Relaxed point defects in Hf3Al3C5 (P63/mmc)

Each is one defect in a periodic cell, named by the atoms that it adds and removes. Nearby atoms may have rearranged, and its site needn't be the most stable one. Unless it was free, the lattice is the bulk crystal's, which may come from another functional.

F in place of one C atom (Al42C69FHf42), relaxed in r2SCAN:
154
Lattice="-8.2964 -2.874 0 6.6371 -5.7479 0 0 0 27.3921" pbc="T T T"
Hf 1.659 -2.874 0
F -1.659 -6.706 1.446
C 1.627 -6.699 1.353
C -3.309 -3.863 1.353
C -6.643 -3.807 1.357
C -0.019 -3.85 1.357
C 3.343 -3.839 1.357
C -1.637 -0.934 1.353
Hf -4.954 -4.811 2.575
Hf 1.629 -4.8 2.575
Hf -3.319 -1.916 2.552
Hf 0.006 -1.885 2.575
Hf 0.15 -7.745 2.668
Hf 4.832 -4.879 2.668
Hf -1.663 -4.619 2.668
C -1.664 -8.607 4.094
C -3.303 -5.751 4.094
C -0.011 -5.759 4.094
C 3.343 -5.747 4.093
C -4.991 -2.853 4.093
C -1.671 -2.895 4.093
C 1.659 -2.874 4.212
Al -1.659 -6.706 4.844
Al 1.683 -6.685 4.869
Al -6.643 -3.813 4.859
Al -3.349 -3.822 4.869
Al -0.014 -3.847 4.859
Al 3.338 -3.836 4.859
Al -1.653 -0.989 4.869
Al 1.659 -2.874 6.732
Al -1.661 -8.62 6.949
C -1.659 -6.706 6.857
C 1.665 -6.7 6.86
Al -0.001 -5.75 6.949
Al -3.316 -5.748 6.949
C -6.639 -3.83 6.857
C -3.326 -3.83 6.86
C -0.001 -3.835 6.857
C 3.321 -3.831 6.857
C -1.657 -0.966 6.86
Al 3.327 -5.745 7.019
Al -4.984 -2.868 7.019
Al -1.661 -2.882 7.019
Al -1.659 -6.706 8.882
Al 1.649 -6.697 8.893
Al -6.65 -3.873 8.876
Al -3.321 -3.845 8.893
Al 0.042 -3.823 8.876
Al 3.29 -3.8 8.876
Al -1.646 -0.954 8.893
C -3.322 -5.753 9.533
C -0.002 -5.742 9.533
C 3.319 -5.738 9.503
C -8.29 -2.875 9.533
C -4.986 -2.879 9.503
C -1.651 -2.879 9.503
C 1.659 -2.874 9.608
Hf -0.003 -7.667 11.116
Hf -4.985 -4.795 11.129
Hf -1.655 -4.791 11.116
Hf 1.659 -4.781 11.129
Hf 4.976 -4.786 11.116
Hf -3.319 -1.916 11.121
Hf 0.008 -1.92 11.129
C -1.659 -6.706 12.324
C 1.661 -6.711 12.325
C -6.637 -3.831 12.333
C -3.316 -3.828 12.325
C 0 -3.832 12.333
C 3.319 -3.832 12.333
C -1.664 -0.957 12.325
Hf -3.318 -5.749 13.689
Hf -0.001 -5.748 13.689
Hf 3.317 -5.748 13.694
Hf -8.296 -2.873 13.689
Hf -4.977 -2.875 13.694
Hf -1.659 -2.873 13.694
Hf 1.659 -2.874 13.705
C 0.005 -7.667 15.047
C -1.659 -4.784 15.047
C 4.972 -4.793 15.047
C -4.976 -4.791 15.059
C 1.658 -4.791 15.059
C -3.319 -1.916 15.059
C 0 -1.914 15.059
Hf -1.659 -6.706 16.258
Hf 1.648 -6.706 16.27
Hf -6.637 -3.825 16.28
Hf -3.313 -3.842 16.27
Hf -0.006 -3.835 16.28
Hf 3.325 -3.835 16.28
Hf -1.653 -0.948 16.27
C -1.661 -8.61 17.778
C -3.307 -5.752 17.778
C -0.009 -5.755 17.778
C 3.322 -5.736 17.874
C -4.99 -2.877 17.874
C -1.651 -2.883 17.874
C 1.659 -2.874 17.871
Al -0.041 -7.643 18.532
Al -4.939 -4.816 18.518
Al -1.657 -4.836 18.532
Al 1.617 -4.81 18.518
Al 5.017 -4.765 18.532
Al -3.319 -1.916 18.496
Al 0.004 -1.87 18.518
Al 3.321 -5.746 20.393
Al -4.981 -2.873 20.393
Al -1.658 -2.877 20.393
Al 1.659 -2.874 20.41
C -0.001 -7.665 20.54
C -4.978 -4.788 20.531
C -1.658 -4.79 20.54
C 1.661 -4.79 20.531
C 4.977 -4.788 20.54
C -3.319 -1.916 20.521
C -0.001 -1.917 20.531
Al -3.318 -5.746 20.674
Al 0.002 -5.749 20.674
Al -0.002 -0.001 20.674
Al -5.012 -4.767 22.536
Al 1.696 -4.772 22.536
Al -0.003 -1.957 22.536
Al -3.319 -1.916 22.516
Al 0.031 -7.686 22.553
Al -1.655 -4.752 22.553
Al 4.943 -4.805 22.553
C -3.327 -5.737 23.19
C 0.013 -5.746 23.19
C -0.005 -0.012 23.19
C 3.315 -5.755 23.295
C -4.97 -2.873 23.295
C -1.664 -2.867 23.295
C 1.659 -2.874 23.286
Hf -1.659 -6.706 24.806
Hf 1.679 -6.712 24.778
Hf -6.619 -3.854 24.793
Hf -3.323 -3.812 24.778
Hf 0.01 -3.805 24.793
Hf 3.29 -3.836 24.793
Hf -1.674 -0.972 24.778
C -0.018 -7.643 26.04
C -4.971 -4.79 26.03
C -1.668 -4.816 26.04
C 1.656 -4.796 26.03
C 5.005 -4.785 26.04
C -3.319 -1.916 26.015
C -0.004 -1.911 26.03
Hf -3.426 -5.677 27.311
Hf 0.115 -5.69 27.311
Hf -0.007 -0.128 27.311
Hf 3.335 -5.738 27.385
Hf -4.995 -2.865 27.385
Hf -1.659 -2.893 27.385
